Relaxed structures from a DFT study of WF6 (Pnma)

They can include metastable forms and reference structures, such as a clean host or a free molecule. Learned potentials proposed many of the starting structures, and made any amorphous part.

A crystal (WF6), relaxed in rev-vdW-DF2:
{"group": "Pnma", "cell": {"a": 9.58, "b": 8.733, "c": 5.069}, "sites": [["F", "4c", 0.0135, 0.75, 0.791], ["F", "4c", 0.242, 0.75, 0.3812], ["F", "8d", 0.0174, 0.6003, 0.2389], ["F", "8d", 0.2382, 0.6, 0.9336], ["W", "4c", 0.1279, 0.75, 0.0856]]}
